Relaxed crystal structures

Tl5InTe3 (P31m), relaxed in r2SCAN+rVV10:
{"group": "P31m", "cell": {"a": 8.255, "c": 5.185}, "sites": [["Tl", "2b", "1/3", "2/3", 0], ["Tl", "3c", 0.3092, 0, 0.3388], ["In", "1a", 0, 0, 0.9561], ["Te", "3c", 0.6724, 0, 0.6817]]}

Tl4AgInTe4 (I222), relaxed in r2SCAN+rVV10:
{"group": "I222", "cell": {"a": 7.221, "b": 13.902, "c": 6.898}, "sites": [["Ag", "2a", 0, 0, 0], ["In", "2c", 0, 0, 0.5], ["Te", "8k", 0.2147, 0.1193, 0.2595], ["Tl", "8k", 0.177, 0.3617, 0.2635]]}

K4AgInTe4 (I222), relaxed in r2SCAN+rVV10:
{"group": "I222", "cell": {"a": 7.374, "b": 14.169, "c": 7.082}, "sites": [["Ag", "2a", 0, 0, 0], ["In", "2c", 0, 0, 0.5], ["Te", "8k", 0.2084, 0.114, 0.2601], ["K", "8k", 0.1851, 0.3606, 0.2622]]}

Tl3BaInTe3 (Fmm2), relaxed in r2SCAN+rVV10:
{"group": "Fmm2", "cell": {"a": 12.563, "b": 13.066, "c": 13.433}, "sites": [["In", "8d", 0.1387, 0, 0.156], ["Tl", "8d", 0.1626, 0, 0.837], ["Tl", "8c", 0, 0.1416, 0.3421], ["Tl", "8c", 0, 0.1487, 0.6722], ["Ba", "8b", 0.25, 0.25, 0.0094], ["Te", "8b", 0.25, 0.25, 0.2605], ["Te", "8d", 0.3367, 0, 0.0167], ["Te", "8c", 0, 0.1521, 0.016]]}

Cs2TlInTe4 (I-42m), relaxed in r2SCAN+rVV10:
{"group": "I-42m", "cell": {"a": 9.1, "c": 7.566}, "sites": [["In", "2a", 0, 0, 0], ["Tl", "2b", 0, 0, 0.5], ["Cs", "4c", 0, 0.5, 0], ["Te", "8i", 0.1672, 0.1672, 0.2437]]}
